Relaxed point defects in Mg2SeS (P-4m2)

Each is one defect in a periodic cell, named by the atoms that it adds and removes. Nearby atoms may have rearranged, and its site needn't be the most stable one. Unless it was free, the lattice is the bulk crystal's, which may come from another functional.

One interstitial Co atom (CoMg24S12Se12, atomic moments summing to 1.3 μB), relaxed in r2SCAN:
49
Lattice="-4.1056 -8.2113 -5.7972 4.1056 -8.2113 5.7972 -8.2113 4.1056 5.7972" pbc="T T T"
S -6.223 -6.153 -2.89
Mg -2.058 -12.298 -1.52
Mg -6.151 -8.207 -1.528
Mg -2.103 -8.208 -1.469
Mg -6.174 -4.104 -1.535
Mg -2.063 -4.129 -1.513
Se -0.02 -12.354 0.025
Se -8.213 -8.182 0.002
Se -4.137 -8.195 0.045
Se -0.032 -8.206 0.031
Se -8.257 -4.103 -0.028
Se -4.129 -4.123 -0.001
Se -0.023 -4.071 0.029
Mg -4.107 -10.255 1.531
Mg -0.008 -10.283 1.525
Mg -8.181 -6.131 1.54
Mg -0.012 -6.136 1.537
Mg -8.184 -2.074 1.535
Mg -4.131 -2.058 1.515
Mg -0.073 -14.423 1.579
Mg -4.118 -6.151 1.563
Mg -0.074 -2.005 1.59
Co -10.467 -4.1 1.769
S -10.259 -2.065 2.85
S -2.057 -10.265 2.902
S 2.046 -10.295 2.898
S -6.167 -10.241 2.877
S -10.258 -6.143 2.857
S -6.162 -6.148 2.938
S -2.059 -6.146 2.919
S 2.048 -6.138 2.902
S -2.117 -2.061 2.925
S -6.159 -2.047 2.917
Mg -6.144 -12.326 4.161
Mg 2.068 -8.219 4.236
Mg -6.176 -8.221 4.294
Mg -2.049 -8.211 4.269
Mg -6.196 -4.093 4.297
Mg -2.092 -4.104 4.299
Mg -6.174 0.012 4.296
Se -8.138 -12.324 5.742
Se -4.102 -8.237 5.79
Se 0.026 -8.225 5.773
Se -4.14 -4.104 5.824
Se -0.014 -4.087 5.79
Mg -4.126 -6.185 7.307
Mg -0.018 -6.166 7.283
Mg -4.119 -2.025 7.312
S -2.062 -6.191 8.655

One interstitial Co atom (CoMg24S12Se12, charge +2, atomic moments summing to 2.8 μB), relaxed in r2SCAN:
49
Lattice="-4.1056 -8.2113 -5.7972 4.1056 -8.2113 5.7972 -8.2113 4.1056 5.7972" pbc="T T T"
S -2.038 -10.292 -2.855
S -6.325 -6.171 -2.774
Mg -2.051 -12.362 -1.51
Mg -6.19 -8.266 -1.454
Mg -2.063 -8.244 -1.509
Mg -6.221 -4.06 -1.498
Mg -2.068 -4.107 -1.547
Se -4.133 -4.114 -0.051
Se -4.071 -12.336 0.047
Se -4.11 -8.213 0.02
Se -0.029 -4.122 -0.001
Se -8.387 -3.979 0
Se -8.195 -8.21 0.112
Mg -4.089 -10.269 1.533
Mg 0.032 -10.263 1.535
Mg -0.023 -6.181 1.543
Mg -8.26 -6.11 1.539
Mg -4.062 -6.132 1.486
Mg -4.014 -2.092 1.511
Mg 0.039 -2.087 1.555
Mg -0.231 -14.377 1.724
Mg -7.997 -2.055 1.727
S -6.153 -6.01 2.817
S -10.272 -2.076 2.75
S -2.038 -10.296 2.868
S -2.07 -6.179 2.929
S 2.04 -6.174 2.914
S -2.003 -2.055 2.911
S -6 -2.074 2.987
S -6.156 -10.289 3.068
Mg -6.218 -12.562 4.077
Mg -6.174 -8.015 4.077
Mg -2.031 -8.26 4.233
Mg 2.051 -8.208 4.262
Mg -2.001 -4.117 4.282
Mg -6.083 -4.095 4.37
Mg -6.123 -0.06 4.381
Se -8.112 -12.221 5.826
Co -6.182 -10.281 5.789
Se -4.216 -8.379 5.755
Se -8.083 -8.342 5.812
Se 0.007 -8.266 5.779
Se -8.201 -4.124 5.786
Se -4.022 -4.146 5.864
Mg -4.164 -6.246 7.285
Mg -0.037 -6.224 7.277
Mg -4.126 -2.085 7.377
S -2.098 -6.358 8.622
S -6.143 -6.164 8.703
